Relaxed structures: amorphous C83H17 at 3.081 g/cm³

A learned potential made each cell by melting and quenching, and DFT then relaxed it at 0 K.

A cell of the glass, at a fixed density (C96H20), relaxed in r2SCAN+rVV10:
116
Lattice="8.5831 0 0 0 8.5831 0 0 0 8.5831" pbc="T T T"
C 6.46 4.004 0.303
H 6.368 5.083 0.348
C 4.178 3.682 0.417
H 3.76 4.648 0.415
C 8.513 8.149 0.409
C 0.844 1.774 0.482
C 1.907 2.795 0.497
C 2.382 7.155 0.613
C 4.597 7.841 0.601
C 6.104 7.601 0.695
C 6.862 1.441 0.786
C 4.348 1.566 0.814
C 7.799 3.728 0.752
C 0.101 6.718 0.848
C 3.736 6.746 0.939
C 3.302 2.638 1.027
C 8.104 2.301 1.114
C 1.352 6.305 1.102
C 7.194 8.564 1.131
C 0.959 0.469 1.203
C 3.822 0.324 1.329
C 5.46 3.527 1.251
C 6.368 6.367 1.407
C 2.3 8.422 1.413
C 5.655 2.004 1.538
C 7.657 6.011 1.538
C 4.005 5.901 1.912
C 7.939 4.638 1.974
C 1.698 5.314 2.055
C 5.402 5.764 2.33
C 0.701 4.434 2.373
C 2.993 5.069 2.405
C 8.443 2.146 2.549
C 3.035 2.604 2.541
C 0.298 0.688 2.618
H 1.955 2.343 2.604
C 5.622 4.295 2.59
C 7.579 8.442 2.606
C 3.79 0.258 2.863
C 2.434 8.162 2.921
C 6.008 1.719 2.991
C 0.8 3.221 2.992
C 7.012 4.026 3.04
C 3.268 3.902 3.24
H 2.516 7.123 3.186
C 6.451 0.373 3.343
C 7.248 2.517 3.273
H 5.601 6.325 3.255
H 0.291 6.713 3.293
H 4.61 8.245 3.251
C 7.903 7.173 3.354
C 3.684 1.609 3.482
C 1.287 0.228 3.649
C 4.712 3.762 3.647
C 4.971 2.27 3.861
H 4.032 5.948 3.86
H 2.036 5.989 4.311
C 1.055 3.531 4.407
C 2.475 3.955 4.542
C 7.213 7.103 4.512
C 7.325 4.16 4.569
C 6.283 8.278 4.626
C 1.578 1.144 4.746
C 7.594 2.581 4.724
H 6.243 5.821 4.753
C 3.033 1.539 4.873
C 0.073 4.614 4.854
C 4.01 5.698 4.899
C 4.853 4.408 4.998
C 0.583 2.275 5.077
C 2.545 5.383 5.052
C 4.874 8.137 5.126
C 1.101 8.393 5.142
C 5.207 2.04 5.342
C 6.199 4.863 5.27
H 1.919 7.733 5.412
C 3.053 2.943 5.475
C 4.323 6.973 5.537
C 4.292 0.84 5.664
C 6.709 1.931 5.676
C 0.307 5.606 5.703
C 7.056 0.44 5.787
C 7.883 6.762 5.838
C 4.443 3.243 5.942
C 8.46 8.221 6.004
C 1.668 5.541 6.313
C 0.886 2.411 6.501
C 2.235 3.029 6.669
C 6.107 5.141 6.727
H 1.753 6.503 6.793
C 4.051 6.831 6.942
C 6.939 2.577 7.023
C 6.951 6.421 7.047
C 4.123 0.664 7.154
H 3.044 6.712 7.227
C 6.882 0.251 7.281
C 8.351 2.831 7.289
C 2.196 4.443 7.256
H 3.255 4.759 7.348
C 4.798 5.613 7.285
H 3.054 0.655 7.422
H 2.76 2.442 7.389
C 8.394 0.158 7.511
C 4.725 3.181 7.532
C 6.135 3.757 7.472
C 0.464 1.51 7.614
H 8.418 4.883 7.654
C 6.194 7.621 7.692
C 4.669 7.94 7.661
H 7.663 6.2 7.835
C 6.385 1.472 7.928
C 4.861 1.69 7.949
C 0.085 3.982 8.184
H 2.19 7.492 8.182
H 4.944 5.632 8.347
C 1.503 3.935 8.456

A cell of the glass, at a fixed density (C97H20), relaxed in r2SCAN+rVV10:
117
Lattice="8.6123 0 0 0 8.6123 0 0 0 8.6123" pbc="T T T"
C 1.609 1.344 0.086
C 5.826 4.363 0.125
C 6.114 5.837 0.232
C 6.888 2.141 0.424
C 3.455 5.178 0.364
C 5.348 1.614 0.484
C 4.154 2.625 0.523
C 8.279 4.223 0.477
C 1.876 2.736 0.735
C 4.511 4.084 0.703
C 6.938 3.62 0.872
C 8.333 5.687 0.921
C 7.871 8.523 1.09
H 3.761 0.411 1.274
C 1.639 0.512 1.285
C 0.685 3.408 1.331
C 7.052 6.221 1.305
C 0.77 6.422 1.348
H 2.819 7.413 1.3
H 5.218 7.86 1.308
H 4.387 6.814 1.432
C 7.294 1.281 1.567
C 3.087 2.378 1.645
H 0.08 2.59 1.628
C 0.753 7.945 1.581
H 4.664 4.193 1.777
C 2.994 0.86 1.888
C 5.849 1.042 1.927
H 1.033 1.153 1.897
C 2.987 5.489 1.898
C 3.473 6.878 1.949
C 7.136 7.609 1.959
C 5.784 8.181 2.151
H 7.701 1.813 2.399
C 6.802 3.967 2.432
C 6.38 5.405 2.356
C 1.529 5.59 2.358
C 0.897 4.181 2.618
H 0.273 1.864 2.964
C 3.441 4.589 2.951
C 5.441 1.871 3.083
C 3.105 3.142 3.053
C 0.821 7.934 3.136
H 7.73 0.435 3.225
C 8.142 4.357 3.24
C 5.6 6.041 3.195
C 3.722 7.555 3.22
C 3.207 0.385 3.311
C 5.873 3.153 3.313
C 7.907 7.986 3.299
H 8.037 5.429 3.355
C 5.25 7.49 3.352
C 1.708 3.296 3.582
C 1.492 6.589 3.619
C 0.937 1.963 3.78
C 1.583 0.493 3.959
C 4.41 1.223 4.012
C 3.583 5.309 4.233
C 2.978 6.723 4.151
C 3.666 2.403 4.392
C 5.077 5.387 4.356
H 6.91 1.529 4.527
C 5.57 3.938 4.6
C 8.196 3.917 4.668
C 7.433 7.794 4.683
C 5.857 7.78 4.757
H 2.826 2.02 4.939
C 0.084 2.481 4.935
C 0.808 6.246 4.927
C 1.85 3.833 5.124
C 7.979 6.555 5.197
C 4.981 0.432 5.305
C 7.631 1.54 5.334
C 4.316 3.355 5.333
C 1.12 0.128 5.45
C 6.92 4.179 5.394
C 3.221 4.424 5.383
C 0.725 4.801 5.367
C 5.603 6.346 5.427
C 2.981 7.43 5.418
C 8.182 0.181 5.515
C 6.906 5.656 5.666
C 1.197 2.671 5.92
C 1.607 7.329 5.898
C 3.812 8.367 5.93
H 3.262 5.009 6.292
H 4.952 6.393 6.284
C 1.498 1.238 6.458
H 8.023 8.482 6.544
C 5.437 1.46 6.578
C 6.923 1.939 6.597
C 7.857 6.181 6.641
C 4.62 2.806 6.732
C 6.986 3.48 6.739
H 5.306 4.797 6.836
C 0.297 5.146 6.832
H 6.151 7.832 6.834
C 0.842 3.016 7.311
C 5.659 3.893 7.306
C 3.634 0.103 7.396
H 7.707 6.912 7.423
C 1.69 7.097 7.433
C 2.658 1.23 7.535
C 8.344 3.973 7.53
C 1.475 5.658 7.572
C 0.516 1.595 7.694
C 3.419 2.557 7.704
C 5.076 0.632 7.845
C 7.615 1.398 7.847
C 3.091 7.405 7.857
H 0.898 7.688 7.91
C 6.011 8.079 7.894
C 2.155 3.401 8.03
C 2.324 4.808 8.136
C 3.971 6.444 8.22
C 5.356 6.789 8.314
C 7.395 8.554 8.301

A cell of the glass, at a fixed density (C97H20), relaxed in r2SCAN+rVV10:
117
Lattice="8.6123 0 0 0 8.6123 0 0 0 8.6123" pbc="T T T"
C 6.541 0.4 0.04
C 6.618 6.252 0.028
C 2.997 2.517 0.21
C 8.36 7.816 0.216
C 0.364 0.664 0.32
C 5.432 2.309 0.251
C 1.314 4.519 0.527
C 4.217 5.844 0.527
C 7.694 5.391 0.618
H 4 8.548 0.599
C 4.289 4.42 0.843
C 7.139 3.978 0.88
H 2.1 5.149 0.892
C 5.513 6.484 1.017
C 2.321 7.389 1.128
H 5.328 7.556 1.064
H 6.163 4.186 1.261
C 6.76 0.352 1.514
C 3.236 6.455 1.488
C 0.738 3.828 1.65
H 7.945 5.751 1.604
C 5.329 2.076 1.659
C 0.575 0.529 1.819
C 2.897 2.224 1.801
C 7.953 8.204 1.834
H 3.913 0.402 1.894
H 7.881 2.377 1.966
C 7.966 3.452 1.972
C 4.395 4.148 2.136
C 1.836 8.35 2.093
C 2.988 0.786 2.285
C 6.222 1.291 2.32
C 1.583 2.816 2.314
C 5.704 6.128 2.416
C 4.38 2.756 2.473
H 0.69 6.182 2.47
C 0.775 1.681 2.789
H 2.217 4.864 2.755
C 3.444 6.103 2.799
C 1.369 4.206 2.859
C 4.633 5.268 3.053
C 7.772 7.474 3.143
H 7.164 4.832 3.263
C 6.508 6.655 3.321
H 4.818 7.946 3.308
C 7.723 3.924 3.401
C 0.454 6.754 3.364
C 1.647 7.689 3.465
C 6.292 1.677 3.741
C 3.2 0.633 3.756
H 3.068 3.807 3.804
C 2.896 6.928 3.836
C 4.879 2.413 3.877
C 0.459 4.424 3.984
C 3.985 8.007 3.992
C 1.007 1.446 4.08
C 6.907 3.035 4.278
C 1.814 0.271 4.381
C 7.644 8.247 4.416
C 5.018 5.028 4.54
C 0.272 5.821 4.502
C 3.883 1.642 4.551
C 6.856 0.671 4.667
C 6.144 6.182 4.707
C 5.493 3.521 4.786
C 2.843 3.941 4.835
C 1.397 2.421 5.085
H 7.528 2.78 5.126
C 1.284 3.88 5.057
C 2.707 6.387 5.238
C 2.884 2.443 5.297
C 7.539 5.984 5.307
C 3.622 5.13 5.381
C 4.378 8.06 5.44
C 1.263 6.108 5.659
C 7.845 7.373 5.734
C 2.126 0.204 5.834
C 4.392 0.921 5.787
C 5.527 7.169 5.831
H 1.046 2.069 6.019
C 6.804 0.793 6.141
H 6.971 4.154 6.056
C 3.085 7.615 6.073
C 5.271 3.033 6.237
C 1.19 4.708 6.31
C 3.065 1.349 6.394
H 8.328 2.213 6.48
C 7.361 5.072 6.473
C 0.52 7.272 6.531
C 5.532 1.517 6.557
H 2.633 3.311 6.598
C 6.767 7.934 6.561
C 0.897 0.168 6.702
C 8.099 1.218 6.818
C 3.651 4.889 6.88
C 5.274 6.27 6.923
C 4.581 3.756 7.149
C 2.343 4.188 7.107
C 8.601 4.654 7.148
C 6.278 5.521 7.387
H 6.794 3.173 7.514
H 8.458 3.637 7.455
C 3.293 7.473 7.533
C 4.047 6.193 7.7
C 2.864 1.24 7.932
C 5.313 1.036 8.027
H 1.122 2.798 8.016
C 1.547 0.421 8.056
C 0.671 6.865 8.063
C 7.034 7.727 8.108
C 3.99 0.234 8.188
C 7.74 1.405 8.303
C 1.923 3.48 8.315
C 2.015 7.585 8.345
C 0.318 5.399 8.396
C 6.897 2.801 8.514
C 4.349 3.272 8.522

A cell of the glass, at a fixed density (C97H20), relaxed in r2SCAN+rVV10:
117
Lattice="8.6123 0 0 0 8.6123 0 0 0 8.6123" pbc="T T T"
H 4.213 7.168 0.04
C 5.231 3.584 0.055
C 2.247 5.019 0.067
C 6.626 1.079 0.226
C 5.83 5.971 0.275
C 7.872 0.337 0.434
C 4.688 4.927 0.541
C 5.158 7.368 0.537
H 2.925 6.939 0.791
C 1.687 0.909 0.888
C 3.994 1.675 0.877
C 8.199 5.276 0.883
C 0.035 2.549 1.046
C 5.081 2.617 1.209
C 6.871 5.548 1.209
C 0.253 1.043 1.329
C 2.742 1.817 1.327
H 0.855 3.146 1.396
C 6.329 1.881 1.491
C 1.939 5.199 1.487
C 7.397 2.943 1.679
C 2.416 6.586 1.654
C 0.544 5.228 1.836
H 0.227 7.341 1.768
C 4.323 4.76 2.039
H 3.605 0.394 2.081
C 4.919 7.436 2.061
C 4.906 3.431 2.432
C 2.822 4.385 2.382
C 2.681 2.732 2.507
C 6.568 5.811 2.584
C 6.076 8.185 2.606
H 2.014 0.398 2.69
C 5.004 5.98 2.738
C 2.612 7.281 2.736
C 8.49 7.628 2.748
C 3.754 8.142 2.684
C 0.03 0.516 2.834
C 6.169 1.056 2.782
H 5.835 3.555 2.945
C 7.086 7.209 2.884
C 7.637 3.481 3.018
C 1.517 2.245 3.296
C 4.023 2.635 3.303
C 0.275 5.395 3.274
C 1.369 0.811 3.438
C 7.426 4.942 3.466
C 7.469 1.143 3.638
C 0.465 3.086 3.67
C 4.898 1.35 3.779
C 0.567 6.768 3.758
C 2.604 4.602 3.877
C 4.171 0.019 4.039
C 1.997 7.096 4.034
C 7.756 2.528 4.135
C 1.024 4.391 4.116
C 6.364 7.761 4.064
C 4.571 6.172 4.201
C 3.648 3.558 4.446
C 2.989 5.905 4.543
C 7.106 0.174 4.737
H 2.139 2.286 4.706
H 0.027 6.941 4.665
C 5.038 7.514 4.655
C 1.813 8.611 4.688
C 6.949 5.224 4.876
C 4.953 3.954 5.029
C 5.448 5.303 5.104
H 7.304 6.211 5.093
H 8.103 8.406 5.144
C 3.219 0.259 5.182
C 5.227 1.623 5.292
C 2.947 2.679 5.351
C 5.749 2.956 5.372
C 7.219 2.921 5.496
C 0.535 4.681 5.504
H 0.426 5.735 5.475
C 0.835 0.017 5.778
C 3.774 1.529 5.804
H 0.787 2.111 5.828
C 6.402 0.753 5.917
C 7.687 4.306 5.85
C 2.756 5.603 6.073
C 4.911 7.44 6.201
H 7.636 7.169 6.326
C 0.335 1.302 6.374
C 1.645 4.554 6.442
C 7.449 1.754 6.458
C 2.331 3.281 6.48
C 5.181 5.959 6.495
H 0.43 6.629 6.461
C 2.431 6.922 6.517
C 3.464 7.911 6.454
C 1.102 7.444 6.61
H 4.18 4.182 6.676
C 3.941 5.215 6.904
C 5.982 8.266 6.927
C 3.496 1.523 7.25
C 7.265 4.64 7.308
C 7.115 7.287 7.254
H 0.725 1.382 7.375
C 6.365 5.918 7.471
C 2.619 2.624 7.567
C 3.123 0.158 7.689
C 6.896 2.164 7.763
C 1.178 4.859 7.785
H 4.528 3.235 7.927
C 6.518 3.452 7.95
C 0.922 7.758 8.015
C 8.49 4.923 8.147
C 5.548 0.104 8.337
C 4.272 0.853 8.332
C 3.531 5.187 8.291
C 8.131 7.869 8.276
C 1.905 0.023 8.479
H 2.203 2.88 8.501
H 0.052 2.624 8.579

A cell of the glass, at a fixed density (C92H18), relaxed in r2SCAN+rVV10:
110
Lattice="8.4593 0 0 0 8.4593 0 0 0 8.4593" pbc="T T T"
H 6.924 6.134 0.022
C 2.355 5.48 0.136
C 3.985 7.605 0.1
C 8.234 8.161 0.125
C 2.288 3.934 0.214
C 4.973 4.09 0.242
C 5.505 7.785 0.172
C 1.261 8.196 0.23
C 1.745 1.217 0.377
C 4.933 5.49 0.356
C 6.031 6.394 0.583
C 4.16 2.017 0.774
C 0.673 2.123 0.818
C 6.634 2.356 0.835
C 6.288 3.7 0.793
C 3.685 3.505 0.87
C 7.824 1.744 0.954
C 7.575 0.334 1.245
C 6.006 0.201 1.346
C 3.038 1.18 1.305
C 1.145 3.408 1.263
C 3.322 8.13 1.348
C 5.49 1.647 1.503
C 1.848 6.037 1.486
C 1.926 7.582 1.467
C 7.01 4.325 1.727
C 0.4 5.731 1.738
C 0.034 4.284 1.952
C 7.978 6.739 1.996
C 6.482 6.528 2.073
C 3.315 3.876 2.217
H 4.685 5.699 2.171
C 8.28 8.125 2.403
C 2.061 3.122 2.467
C 5.687 7.794 2.52
C 2.757 5.393 2.551
C 4.013 7.673 2.563
C 2.74 1.825 2.708
C 6.409 5.204 2.706
C 1.263 8.179 2.744
C 3.961 6.219 2.781
C 5.27 2.099 2.92
H 8.066 1.75 3.003
C 3.99 2.829 3.14
H 7.638 8.332 3.329
C 0.091 3.791 3.436
H 8.29 6.16 3.528
H 1.302 7.358 3.451
C 2.094 0.77 3.583
C 7.794 2.525 3.702
C 1.538 3.677 3.754
C 3.267 8.197 3.791
C 6.157 8.312 3.775
C 6.322 2.55 3.855
C 2.158 5.045 3.905
C 6.109 4.942 3.986
C 5.699 1.178 4.104
H 8.114 4.496 4.106
C 4.207 6.128 4.238
C 4.16 3.559 4.432
C 0.099 6.323 4.53
C 3.471 4.914 4.644
C 5.682 3.666 4.676
C 5.587 6.025 4.806
C 3.58 7.347 4.796
C 1.278 5.779 4.876
C 6.255 7.365 4.936
C 1.265 1.634 4.994
C 8.261 2.064 5.03
C 1.905 2.965 5.035
H 3.204 0.838 5.114
H 7.651 1.22 5.327
C 7.688 7.117 5.274
C 3.394 2.836 5.431
H 1.695 7.713 5.403
C 5.22 1.084 5.515
C 3.799 1.456 5.71
H 7.573 5.042 5.889
H 5.877 1.725 6.086
C 3.184 5.021 6.107
C 5.444 8.108 6.058
C 8.285 3.113 6.245
C 5.823 4.004 6.23
C 1.688 5.257 6.214
C 4.028 7.428 6.208
C 1.253 3.706 6.261
C 5.458 5.513 6.256
C 8.258 7.779 6.267
C 1.216 8.084 6.288
C 1.275 1.083 6.393
C 7.297 4.182 6.486
C 3.462 3.656 6.665
C 4.105 5.995 6.734
H 0.311 1.266 6.813
H 6.229 6.013 6.823
C 3.486 1.164 7.116
H 8.161 2.528 7.15
C 4.792 3.385 7.289
C 3.342 8.12 7.328
C 2.163 1.712 7.439
C 2.196 3.236 7.359
C 6.149 8.116 7.356
C 7.519 8.128 7.402
H 7.45 4.501 7.523
C 1.505 6.053 7.502
C 1.882 7.561 7.454
H 5.516 1.41 7.759
C 4.567 1.91 7.814
H 0.455 6.037 7.81
C 3.782 6.1 8.283

A cell of the glass, at a fixed density (C96H20), relaxed in r2SCAN+rVV10:
116
Lattice="8.5831 0 0 0 8.5831 0 0 0 8.5831" pbc="T T T"
C 5.503 0.618 0.008
H 3.705 1.664 0.046
C 5.619 7.726 0.033
C 1.906 7.801 0.233
C 0.672 3.901 0.3
C 8.091 4.573 0.341
H 7.714 2.146 0.385
C 1.107 0.523 0.575
H 7.397 0.835 0.616
C 3.181 7.803 0.671
C 5.474 2.903 0.774
C 8.167 0.179 0.861
C 1.921 4.357 0.925
C 5.437 1.462 1.024
C 6.004 5.664 0.981
C 4.514 5.212 1.062
H 1.075 7.024 1.215
C 2.806 3.109 1.267
C 6.158 7.213 1.321
C 4.287 3.712 1.434
C 7.736 7.636 1.435
C 7.161 4.795 1.548
C 6.649 3.391 1.61
H 3.949 5.791 1.762
H 3.654 0.834 1.87
C 1.487 0.973 1.883
C 3.671 8.346 1.929
C 0.417 7.209 2.093
C 5.702 0.849 2.224
C 1.581 5.02 2.234
C 2.141 2.097 2.262
C 5.162 8.095 2.269
H 0.476 3.315 2.439
C 7.206 2.587 2.549
H 4.5 3.698 2.502
H 2.8 5.814 2.83
C 0.561 5.93 2.783
C 1.144 8.428 2.795
C 6.721 1.33 2.902
C 7.794 5.231 2.923
H 5.078 5.727 2.867
H 1.891 4.354 3.013
C 2.782 7.99 3.089
H 7.277 7.391 3.152
C 8.401 2.995 3.251
H 7.081 5.906 3.338
H 4.66 2.435 3.502
C 3.174 6.578 3.555
C 5.29 7.674 3.629
C 2.025 2.304 3.733
H 5.757 4.053 3.691
C 4.735 6.31 3.691
C 0.271 0.542 3.933
C 7.264 0.607 4.029
H 2.236 3.337 3.959
C 8.143 4.23 4.027
C 6.715 7.802 3.956
C 0.589 2.036 4.113
C 3.114 0.109 4.365
C 0.889 6.133 4.363
C 4.345 2.24 4.516
C 2.992 1.589 4.583
C 5.719 4.317 4.744
C 4.569 8.366 4.704
C 0.786 4.77 4.779
C 2.323 6.522 4.772
C 5.378 5.717 4.874
C 5.064 1.138 5.14
C 6.98 7.041 5.15
C 8.527 7.052 5.089
C 7.167 4.06 5.194
C 2.141 7.945 5.241
C 0.654 8.373 5.165
C 6.578 1.341 5.283
C 4.493 3.565 5.331
C 3.049 4.191 5.34
C 0.228 2.265 5.59
C 7.297 2.683 5.747
C 2.956 5.619 5.814
C 4.509 6.021 6.019
C 4.759 7.503 5.995
C 2.875 1.739 6.093
C 0.477 0.889 6.211
C 2.498 3.176 6.309
C 0.742 4.666 6.25
H 7.783 5.96 6.303
C 6.272 7.67 6.33
C 7.87 4.91 6.395
C 4.264 1.049 6.539
C 1.03 3.232 6.48
C 6.634 0.593 6.554
C 2.393 8.109 6.676
C 1.848 0.934 6.846
C 4.614 3.704 6.999
C 1.924 5.612 7.029
C 3.863 8.135 6.951
C 7.95 0.811 7.192
C 6.971 3.052 7.281
C 4.888 5.215 7.267
H 0.545 7.245 7.262
C 5.459 1.325 7.368
C 1.595 7.109 7.486
C 3.186 3.517 7.572
C 6.521 7.001 7.628
C 5.597 2.799 7.705
C 7.274 4.511 7.678
H 8.124 8.56 7.835
C 7.935 2.164 7.923
C 0.695 2.771 7.887
C 6.189 5.542 7.945
H 7.552 7.11 7.936
C 1.641 1.617 8.176
C 2.664 4.891 8.15
C 3.959 5.683 8.328
C 4.146 7.298 8.308
C 2.906 2.371 8.567
